Relaxed structures: Fm-3m Li2S(110) on I4mm Pb2ZrTiO6(110) [perovskite (100)]

3 cells of Li2S(110) on 2 of Pb2ZrTiO6(110), with [001] along [1-11]; the film is strained by +2.3% and −4.2% in the plane and +0.5% along its normal. The learned potential PET-MAD placed the film on the substrate, for up to three pairs of terminations. DFT then relaxed up to 6 Å on each side of the interface, with the rest of the substrate held and the rest of the film rigid, and the same atoms of each slab alone.

The interface (54 Li, 60 O, 20 Pb, 27 S, 10 Ti and 10 Zr atoms), relaxed in r2SCAN+rVV10:
181
Lattice="5.7721 0 0 -0.3536 11.5387 0 0 0 50.4" pbc="T T F"
Pb 1.294 1.429 7.032
O 4.803 1.557 7.005
Pb 1.118 7.198 7.032
O 4.627 7.326 7.005
O 1.717 3.702 7.134
Pb 4.093 3.868 7.106
O 1.54 9.471 7.134
Pb 3.916 9.637 7.106
O -0.027 5.159 8.898
O 2.817 5.53 8.921
O -0.204 10.928 8.898
O 2.641 11.3 8.921
Zr 4.496 1.132 8.998
Ti 1.471 4.09 8.957
Zr 4.319 6.901 8.998
Ti 1.294 9.86 8.957
O 0.627 2.264 9.1
O 3.432 2.859 9.056
O 0.45 8.033 9.1
O 3.255 8.628 9.056
O 1.743 3.917 10.966
O 1.566 9.687 10.966
O 4.72 1.108 11.088
Pb 1.432 1.331 11.115
Pb 4.185 4.1 11.06
O 4.543 6.878 11.088
Pb 1.256 7.1 11.115
Pb 4.008 9.869 11.06
Ti 4.495 1.239 13.045
O 0.276 2.449 13.045
O 3.178 2.515 13.045
Zr 1.508 4.136 13.045
O 3.156 5.418 13.045
O 0.105 5.496 13.045
Ti 4.318 7.008 13.045
O 0.1 8.218 13.045
O 3.002 8.285 13.045
Zr 1.331 9.905 13.045
O 2.979 11.188 13.045
O -0.072 11.265 13.045
O 4.691 1.049 14.996
O 4.514 6.818 14.996
Pb 1.448 1.395 15.055
O 1.716 3.934 15.114
Pb 4.246 4.279 15.055
Pb 1.271 7.164 15.055
O 1.539 9.703 15.114
Pb 4.069 10.049 15.055
Zr 4.482 1.251 17.064
O 0.358 2.534 17.064
O 3.08 2.611 17.064
Ti 1.52 4.124 17.064
O 3.074 5.334 17.064
O 0.204 5.4 17.064
Zr 4.305 7.021 17.064
O 0.182 8.303 17.064
O 2.903 8.38 17.064
Ti 1.343 9.893 17.064
O 2.897 11.103 17.064
O 0.027 11.169 17.064
O 1.716 3.934 19.014
O 1.539 9.703 19.014
O 4.691 1.049 19.132
Pb 1.448 1.395 19.073
Pb 4.246 4.279 19.073
O 4.514 6.818 19.132
Pb 1.271 7.164 19.073
Pb 4.069 10.049 19.073
O 2.948 8.255 20.905
O 3.195 2.57 21.039
O 3.146 5.403 20.98
Zr 1.366 9.918 21.025
O 2.953 11.23 20.952
Ti 4.471 1.262 21.12
O 0.269 2.461 21.119
Zr 1.533 4.091 21.114
Ti 4.245 7.026 21.075
O 0.031 8.231 21.166
O -0.077 11.244 21.198
O 0.094 5.465 21.263
Pb 4.31 4.31 23.035
Pb 1.222 7.017 23.032
O 1.836 9.593 23.006
Pb 4.339 10.05 23.026
O 4.492 1.113 23.056
O 4.095 6.79 23.071
Pb 1.551 1.37 23.226
O 1.872 4.082 23.257
O -0.017 8.454 24.57
O 0.167 11.149 24.55
Ti 1.431 9.799 24.732
O 0.045 5.511 24.785
O 0.476 2.501 24.935
Ti 1.313 4.294 25.133
Zr 4.208 7.141 25.119
O 2.917 10.978 25.142
Zr 4.597 1.07 25.155
O 2.727 8.407 25.419
O 2.786 5.465 25.688
O 3.268 2.285 25.845
Li 1.535 1.928 26.71
Li 3.564 9.809 26.745
Li 1.433 6.162 27.2
Li 3.969 5.315 27.345
S 5.575 0.253 27.462
S 0.23 4.025 27.464
S 5.267 7.635 27.46
Li 4.189 2.398 27.558
Li 0.447 9.726 27.938
S 2.4 9.767 29.29
Li 4.212 0.163 29.415
Li 1.366 0.34 29.388
S 2.716 5.889 29.445
Li 3.945 7.862 29.386
S 2.89 2.126 29.519
Li 1.404 3.952 29.453
Li 1.107 7.681 29.46
Li 4.317 4.048 29.607
S 5.739 0.153 31.43
S 5.489 7.862 31.434
Li 1.111 9.803 31.401
Li 3.95 9.763 31.426
Li 1.415 2.1 31.476
Li 4.268 2.06 31.484
S -0.1 4.01 31.508
Li 1.283 5.928 31.466
Li 4.122 5.933 31.47
Li 1.405 0.15 33.475
Li 4.329 0.175 33.474
S 2.809 2.085 33.473
Li 1.287 3.996 33.475
Li 4.211 4.021 33.474
S 2.691 5.931 33.473
Li 1.169 7.842 33.475
Li 4.093 7.867 33.474
S 2.573 9.777 33.473
S 5.754 0.162 35.484
Li 1.384 2.098 35.485
Li 4.232 2.073 35.485
S 5.636 4.008 35.484
Li 1.266 5.944 35.485
Li 4.114 5.919 35.485
S 5.518 7.854 35.484
Li 1.148 9.79 35.485
Li 3.996 9.765 35.485
Li 1.405 0.15 37.495
Li 4.329 0.175 37.495
S 2.809 2.085 37.494
Li 1.287 3.996 37.495
Li 4.211 4.021 37.495
S 2.691 5.931 37.494
Li 1.169 7.842 37.495
Li 4.093 7.867 37.495
S 2.573 9.777 37.494
S 5.753 0.162 39.472
Li 1.383 2.1 39.494
Li 4.232 2.07 39.494
S 5.635 4.008 39.472
Li 1.265 5.947 39.494
Li 4.115 5.916 39.494
S 5.517 7.854 39.472
Li 1.147 9.793 39.494
Li 3.997 9.762 39.494
Li 1.381 0.153 41.488
Li 4.342 0.17 41.484
S 2.806 2.084 41.541
Li 1.263 3.999 41.488
Li 4.224 4.016 41.484
S 2.689 5.931 41.541
Li 1.146 7.846 41.488
Li 4.106 7.862 41.484
S 2.571 9.777 41.541
Li 1.219 2.112 43.415
Li 4.39 2.059 43.415
Li 4.272 5.905 43.415
Li 1.101 5.958 43.415
Li 0.983 9.804 43.415
Li 4.154 9.751 43.415
S 5.75 0.161 43.459
S 5.632 4.007 43.459
S 5.514 7.853 43.459

The strained slab of Fm-3m Li2S(110) alone (54 Li and 27 S atoms), relaxed in r2SCAN+rVV10:
81
Lattice="5.7721 0 0 -0.3536 11.5387 0 0 0 30.24" pbc="T T F"
S 5.759 0.173 7.146
S 5.639 4.019 7.147
S 5.522 7.865 7.145
Li 1.227 2.125 7.191
Li 4.397 2.069 7.191
Li 4.278 5.915 7.19
Li 1.108 5.97 7.191
Li 0.991 9.816 7.189
Li 4.16 9.765 7.188
Li 1.395 0.164 9.117
Li 4.348 0.181 9.121
S 2.815 2.097 9.064
Li 1.278 4.012 9.117
Li 4.231 4.029 9.121
S 2.697 5.942 9.064
Li 1.158 7.856 9.117
Li 4.112 7.875 9.112
S 2.578 9.789 9.063
S 5.761 0.173 11.132
Li 1.39 2.112 11.113
Li 4.239 2.082 11.111
S 5.643 4.02 11.133
Li 4.121 5.929 11.113
Li 1.271 5.957 11.113
S 5.526 7.865 11.134
Li 1.154 9.804 11.111
Li 4.005 9.772 11.112
Li 1.413 0.161 13.111
Li 4.337 0.186 13.111
S 2.817 2.096 13.11
Li 1.295 4.007 13.111
Li 4.219 4.032 13.111
S 2.699 5.942 13.11
Li 1.177 7.853 13.111
Li 4.101 7.878 13.111
S 2.581 9.789 13.11
S 5.762 0.173 15.12
Li 1.392 2.109 15.121
Li 4.24 2.084 15.121
S 5.644 4.019 15.12
Li 4.122 5.93 15.121
Li 1.274 5.955 15.121
S 5.526 7.865 15.12
Li 1.156 9.801 15.121
Li 4.004 9.776 15.121
Li 1.413 0.161 17.131
Li 4.337 0.186 17.131
S 2.817 2.096 17.13
Li 1.295 4.007 17.131
Li 4.219 4.032 17.131
S 2.699 5.942 17.13
Li 1.177 7.853 17.131
Li 4.101 7.878 17.131
S 2.581 9.789 17.13
S 5.761 0.173 19.108
Li 1.391 2.111 19.13
Li 4.24 2.081 19.13
S 5.643 4.019 19.108
Li 4.122 5.927 19.13
Li 1.273 5.958 19.13
S 5.525 7.865 19.108
Li 1.155 9.804 19.13
Li 4.005 9.773 19.13
Li 1.389 0.164 21.124
Li 4.35 0.181 21.12
Li 1.271 4.01 21.124
Li 4.232 4.027 21.12
Li 1.153 7.856 21.124
Li 4.114 7.873 21.12
S 2.814 2.095 21.177
S 2.696 5.942 21.177
S 2.579 9.788 21.177
S 5.758 0.172 23.095
Li 1.227 2.123 23.051
Li 4.397 2.07 23.051
S 5.64 4.018 23.095
Li 4.28 5.916 23.051
Li 1.109 5.969 23.051
S 5.522 7.864 23.095
Li 0.991 9.815 23.051
Li 4.162 9.762 23.051

The interface (54 Li, 60 O, 20 Pb, 27 S, 10 Ti and 10 Zr atoms), relaxed in r2SCAN+rVV10:
181
Lattice="5.7721 0 0 -0.3536 11.5387 0 0 0 50.4" pbc="T T F"
O 0.216 2.483 6.92
O 3.113 5.479 6.928
O 0.039 8.253 6.92
O 2.937 11.248 6.928
O 3.178 2.519 7.007
Zr 1.514 4.131 7.003
O 0.097 5.491 6.985
O 3.001 8.288 7.007
Zr 1.337 9.9 7.003
O -0.08 11.26 6.985
Ti 4.5 1.241 7.104
Ti 4.323 7.011 7.104
Pb 1.519 1.359 8.796
Pb 4.305 4.229 8.771
Pb 1.342 7.129 8.796
Pb 4.128 9.998 8.771
O 4.66 1.079 8.899
O 4.483 6.848 8.899
O 1.671 3.965 8.951
O 1.494 9.734 8.951
O 3.076 2.591 10.931
O 2.899 8.36 10.931
Zr 4.483 1.246 10.98
O 0.354 2.541 10.969
Ti 1.515 4.126 10.971
O 3.079 5.32 10.965
O 0.221 5.396 10.955
Zr 4.306 7.015 10.98
O 0.177 8.31 10.969
Ti 1.338 9.896 10.971
O 2.903 11.089 10.965
O 0.044 11.165 10.955
O 1.716 3.934 12.896
O 1.539 9.703 12.896
O 4.691 1.049 13.014
Pb 1.448 1.395 12.955
Pb 4.246 4.279 12.955
O 4.514 6.818 13.014
Pb 1.271 7.164 12.955
Pb 4.069 10.049 12.955
Ti 4.495 1.239 14.964
O 0.276 2.449 14.964
O 3.178 2.515 14.964
Zr 1.508 4.136 14.964
O 3.156 5.418 14.964
O 0.105 5.496 14.964
Ti 4.318 7.008 14.964
O 0.1 8.218 14.964
O 3.002 8.285 14.964
Zr 1.331 9.905 14.964
O 2.979 11.188 14.964
O -0.072 11.265 14.964
O 4.691 1.049 16.915
O 4.514 6.818 16.915
Pb 1.448 1.395 16.974
O 1.716 3.934 17.032
Pb 4.246 4.279 16.974
Pb 1.271 7.164 16.974
O 1.539 9.703 17.032
Pb 4.069 10.049 16.974
Zr 4.482 1.251 18.983
O 0.358 2.534 18.983
O 3.08 2.611 18.983
Ti 1.52 4.124 18.983
O 3.074 5.334 18.983
O 0.204 5.4 18.983
Zr 4.305 7.021 18.983
O 0.182 8.303 18.983
O 2.903 8.38 18.983
Ti 1.343 9.893 18.983
O 2.897 11.103 18.983
O 0.027 11.169 18.983
O 1.68 3.893 20.948
Pb 4.265 4.265 20.907
O 1.554 9.779 20.922
Pb 4.018 9.974 20.931
Pb 1.397 1.328 20.95
O 4.575 6.765 20.988
Pb 1.248 7.135 20.975
O 4.755 1.128 21.098
O 3.269 5.311 22.831
O 2.93 8.241 22.811
Ti 4.283 7.031 22.941
O -0.004 8.337 22.889
O 3.111 11.095 22.91
Zr 1.534 4.093 23.041
O 0.238 5.581 22.961
Ti 4.408 1.237 23.072
O 3.05 2.43 23.113
Zr 1.39 9.832 23.062
O 0.138 11.4 23.157
O 0.153 2.554 23.266
Pb 4.218 4.465 24.838
O 4.449 6.793 24.768
Pb 4.131 10.025 24.845
Pb 1.1 6.899 24.879
O 4.571 0.875 24.993
Pb 1.131 1.208 24.958
O 1.904 4.487 25.088
O 1.824 9.695 25.07
Li 4.447 1.066 26.938
Li 1.412 9.226 26.87
Li 1.538 4.615 26.973
S 0.068 2.895 27.59
S 0.191 6.776 27.576
S -0.269 10.677 27.575
Li 4.521 8.583 27.763
Li 4.743 4.872 27.938
Li 1.267 1.016 28.011
S 2.994 0.99 29.511
Li 4.444 2.83 29.535
Li 1.547 3.017 29.541
S 3.025 4.843 29.494
Li 1.554 6.756 29.451
S 2.891 8.703 29.475
Li 1.286 10.49 29.53
Li 4.174 10.707 29.526
Li 4.398 6.801 29.615
Li 1.636 1.014 31.525
Li 4.488 0.983 31.546
S 0.137 2.924 31.544
Li 4.418 4.821 31.531
Li 1.567 4.874 31.53
S 0.052 6.77 31.541
Li 1.451 8.696 31.527
Li 4.289 8.695 31.528
S -0.102 10.615 31.541
S 3.091 1 33.549
Li 1.57 2.911 33.55
Li 4.493 2.936 33.549
S 2.973 4.847 33.549
Li 1.452 6.758 33.55
Li 4.375 6.783 33.549
S 2.856 8.693 33.549
Li 1.334 10.604 33.55
Li 4.258 10.629 33.549
Li 1.666 1.013 35.56
Li 4.515 0.988 35.56
S 0.146 2.924 35.559
Li 4.397 4.834 35.56
Li 1.548 4.859 35.56
S 0.028 6.77 35.559
Li 1.431 8.706 35.56
Li 4.279 8.681 35.56
S -0.089 10.616 35.559
S 3.091 1 37.569
Li 1.57 2.911 37.57
Li 4.493 2.936 37.57
S 2.973 4.847 37.569
Li 1.452 6.758 37.57
Li 4.375 6.783 37.57
S 2.856 8.693 37.569
Li 1.334 10.604 37.57
Li 4.258 10.629 37.57
S 0.145 2.924 39.547
S 0.028 6.77 39.547
S -0.09 10.616 39.547
Li 1.666 1.016 39.569
Li 4.515 0.985 39.569
Li 4.397 4.831 39.569
Li 1.548 4.862 39.569
Li 1.43 8.708 39.569
Li 4.279 8.678 39.569
S 3.089 1 41.616
Li 1.546 2.915 41.563
Li 4.507 2.931 41.559
S 2.971 4.846 41.616
Li 1.428 6.761 41.563
Li 4.389 6.777 41.559
S 2.853 8.692 41.616
Li 1.31 10.607 41.563
Li 4.271 10.624 41.559
Li 1.502 1.027 43.49
Li 4.672 0.974 43.49
S 0.142 2.922 43.534
Li 4.554 4.82 43.49
Li 1.384 4.873 43.49
S 0.025 6.769 43.534
Li 1.266 8.72 43.49
Li 4.436 8.667 43.49
S -0.093 10.615 43.534
